Relaxed structures: Fd-3m Bi2Ru2O7(111) on P-3m1 PtSe2(0001)

1 cell of Bi2Ru2O7(111) on 4 of PtSe2(0001), with [01-1] along [11-20]; the film is strained by +2.8% and +2.8% in the plane and −1.4% along its normal. The learned potential PET-MAD placed the film on the substrate, for up to three pairs of terminations. DFT then relaxed up to 6 Å on each side of the interface, with the rest of the substrate held and the rest of the film rigid, and the same atoms of each slab alone.

The interface (8 Bi, 28 O, 12 Pt, 8 Ru and 24 Se atoms), relaxed in r2SCAN+rVV10:
80
Lattice="7.4606 0 0 -3.7303 6.461 0 0 0 40.32" pbc="T T F"
Se 1.87 1.076 7.332
Se 5.601 1.076 7.332
Se 0.005 4.306 7.332
Se 3.736 4.306 7.332
Pt -1.86 3.23 8.637
Pt 1.87 3.23 8.637
Pt -3.725 6.46 8.637
Pt 0.005 6.46 8.637
Se 0.003 2.152 9.923
Se 3.733 2.152 9.923
Se -1.863 5.383 9.923
Se 1.868 5.383 9.923
Se 1.865 1.077 12.623
Se 5.595 1.077 12.623
Se 0 4.307 12.623
Se 3.73 4.307 12.623
Pt 0 0 13.926
Pt 3.73 0 13.926
Pt -1.865 3.231 13.926
Pt 1.865 3.231 13.926
Se 0 2.154 15.228
Se 3.73 2.154 15.228
Se -1.865 5.384 15.228
Se 1.865 5.384 15.228
Se 1.868 1.118 17.889
Se 5.6 1.079 17.87
Se 0.043 4.281 17.885
Se 3.69 4.283 17.898
Pt 3.755 0.014 19.159
Pt 7.448 0.007 19.166
Pt 5.597 3.208 19.165
Pt 1.867 3.227 19.286
Se -1.849 5.385 20.311
Se -0.041 2.127 20.515
Se 3.783 2.118 20.548
Se 1.861 5.442 20.529
O 1.889 1.478 22.893
O 0.547 3.998 22.87
O 3.43 4.125 22.867
Ru 0.06 2.198 23.134
Ru 1.834 5.314 23.141
Bi -2.212 5.413 23.127
Ru 3.734 2.143 23.166
O 7.117 0.189 23.379
O 5.603 2.746 23.353
O 4.158 0.217 23.572
O 0.361 2.322 25.046
O 3.427 2.347 25.076
O 1.843 4.985 25.054
O -1.97 5.44 25.292
Bi 0.114 6.369 25.862
Ru 1.843 3.229 26.025
Bi 0.091 0.217 26.171
Bi 5.398 3.282 26.16
O 5.501 1.114 26.705
O 1.772 1.502 27.023
O 0.42 4.089 27.034
O 3.389 4.008 27.088
O -1.851 3.664 28.443
O -3.29 6.212 28.428
O -0.329 6.259 28.536
Ru 1.815 1.093 28.949
Ru 0.059 4.241 28.929
Bi 5.236 1.009 29.042
Ru 3.792 4.35 28.99
O 0.521 2.449 29.345
O 3.375 2.335 29.457
O 1.87 4.992 29.479
O 4.247 4.608 30.771
O 1.882 0.605 30.888
O -0.296 4.482 30.897
O 5.191 0.995 31.23
Bi -0.34 2.439 31.883
Bi 1.524 5.261 31.904
Bi 3.3 1.84 32.032
Ru -2.051 5.386 32.011
O 1.466 3.178 32.735
O -1.82 3.655 32.845
O -0.442 6.186 32.82
O -3.292 6.139 32.974

The strained slab of Fd-3m Bi2Ru2O7(111) alone (8 Bi, 28 O and 8 Ru atoms), relaxed in r2SCAN+rVV10:
44
Lattice="7.4606 0 0 -3.7303 6.461 0 0 0 24" pbc="T T F"
O 1.849 1.63 6.946
O 3.29 4.069 6.921
O 0.471 4.034 6.982
Bi -2.286 5.18 7.023
Ru 0.066 2.208 7.292
O 7.07 0.162 7.422
Ru 3.618 2.142 7.369
Ru 1.783 5.317 7.366
O 5.524 2.857 7.488
O 4.165 0.269 7.789
O -1.986 5.4 9.086
O 0.288 2.306 9.178
O 3.334 2.3 9.233
O 1.777 4.968 9.222
Bi -0.025 6.428 9.993
Ru 1.79 3.209 10.146
Bi 0.026 0.078 10.267
Bi 5.512 3.267 10.268
O 5.504 1.086 10.737
O 1.722 1.438 11.116
O 0.265 4.019 11.118
O 3.329 4.035 11.199
O -1.907 3.633 12.548
O -3.345 6.18 12.532
O -0.384 6.228 12.64
Ru 0.003 4.21 13.034
Bi 5.18 0.978 13.147
Ru 1.759 1.061 13.053
Ru 3.736 4.319 13.094
O 0.465 2.418 13.449
O 3.32 2.304 13.562
O 1.814 4.96 13.583
O 4.191 4.577 14.875
O 1.826 0.574 14.993
O -0.352 4.45 15.001
O 5.135 0.963 15.335
Bi -0.396 2.408 15.987
Bi 1.468 5.23 16.009
Bi 3.244 1.808 16.136
Ru -2.107 5.355 16.115
O 1.41 3.147 16.839
O -1.876 3.624 16.95
O -0.498 6.155 16.925
O -3.348 6.108 17.079

The interface (8 Bi, 28 O, 12 Pt, 8 Ru and 24 Se atoms), relaxed in r2SCAN+rVV10:
80
Lattice="7.4606 0 0 -3.7303 6.461 0 0 0 38.4" pbc="T T F"
Se 1.87 1.076 6.505
Se 5.601 1.076 6.505
Se 0.005 4.306 6.505
Se 3.736 4.306 6.505
Pt -1.86 3.23 7.81
Pt 1.87 3.23 7.81
Pt -3.725 6.46 7.81
Pt 0.005 6.46 7.81
Se 0.003 2.152 9.097
Se 3.733 2.152 9.097
Se -1.863 5.383 9.097
Se 1.868 5.383 9.097
Se 1.865 1.077 11.796
Se 5.595 1.077 11.796
Se 0 4.307 11.796
Se 3.73 4.307 11.796
Pt 0 0 13.099
Pt 3.73 0 13.099
Pt -1.865 3.231 13.099
Pt 1.865 3.231 13.099
Se 0 2.154 14.402
Se 3.73 2.154 14.402
Se -1.865 5.384 14.402
Se 1.865 5.384 14.402
Se 1.873 1.078 17.043
Se 0.003 4.296 17.044
Se 3.719 4.304 17.042
Se 5.595 1.071 17.07
Pt 1.864 3.226 18.342
Pt 5.588 3.226 18.337
Pt -3.729 6.459 18.337
Pt 0.003 6.452 18.342
Se 3.725 2.141 19.631
Se -0.007 2.158 19.631
Se 1.875 5.377 19.634
Se -1.87 5.381 19.663
O 1.803 1.589 21.73
O 0.521 4.133 21.718
O 3.316 3.997 21.759
O 5.591 1.052 22.227
Bi 0.176 0.343 22.714
Bi 5.225 3.181 22.713
Ru 1.836 3.262 22.663
Bi 0.203 6.278 22.87
O -1.931 5.353 23.533
O 3.414 2.378 23.732
O 0.5 2.312 23.787
O 1.771 4.903 23.794
O 4.187 0.246 25.172
O 7.162 0.2 25.197
O 5.61 2.865 25.186
Ru 0.073 2.148 25.692
Ru 3.74 2.126 25.685
Bi -2.071 5.222 25.654
Ru 1.898 5.396 25.658
O 1.902 1.629 26.12
O 0.411 4.098 26.149
O 3.418 4.101 26.056
O -0.308 1.937 27.604
O 4.195 1.944 27.557
O 1.822 5.78 27.585
O -1.876 5.443 28.081
Bi 0.149 4.423 28.414
Ru 5.608 1.081 28.574
Bi 1.754 1.122 28.713
Bi 3.834 4.223 28.776
O 4.082 0.155 29.503
O 7.188 0.183 29.499
O 5.571 2.835 29.543
O 1.791 3.353 29.72
O 1.886 0.586 31.024
O 4.158 4.524 31.059
Ru 0.011 0.029 31.392
Ru 3.782 0.09 31.389
Ru 5.611 3.091 31.442
O -0.351 4.518 31.408
O 4.312 1.815 31.827
O -0.346 1.905 31.796
Bi 1.578 3.586 31.79
O 1.885 5.802 31.767

The strained slab of Fd-3m Bi2Ru2O7(111) alone (8 Bi, 28 O and 8 Ru atoms), relaxed in r2SCAN+rVV10:
44
Lattice="7.4606 0 0 -3.7303 6.461 0 0 0 24" pbc="T T F"
O 0.638 3.914 6.861
O 1.956 1.41 7.175
O 3.443 3.94 7.15
O 5.511 1.23 7.383
Bi 0.107 0.335 7.944
Ru 1.82 3.245 7.952
Bi 3.726 0.182 8.124
Bi 5.293 3.245 8.074
O -1.98 5.589 8.834
O 3.473 2.252 9.036
O 0.458 2.292 9.05
O 1.839 4.682 9.157
O 4.105 0.151 10.46
O 7.12 0.155 10.475
O 5.602 2.73 10.513
Ru 1.882 5.283 10.927
Ru 0.006 2.117 10.963
Ru 3.767 2.101 11.003
Bi -2.066 5.498 10.958
O 1.864 1.427 11.397
O 0.433 4.01 11.45
O 3.384 4.031 11.396
O 4.173 1.895 12.838
O -0.33 1.889 12.885
O 1.8 5.732 12.867
O -1.897 5.395 13.362
Bi 0.127 4.375 13.695
Ru 5.586 1.032 13.855
Bi 1.732 1.073 13.994
Bi 3.813 4.175 14.057
O 4.06 0.106 14.784
O 7.166 0.135 14.78
O 5.549 2.786 14.824
O 1.77 3.305 15.001
O 1.865 0.538 16.305
O 4.136 4.475 16.34
Ru 3.76 0.041 16.671
Ru 5.589 3.042 16.724
O -0.373 4.469 16.689
Ru 3.72 6.441 16.674
O 1.863 5.754 17.048
O 4.29 1.766 17.109
O -0.368 1.857 17.077
Bi 1.556 3.537 17.071
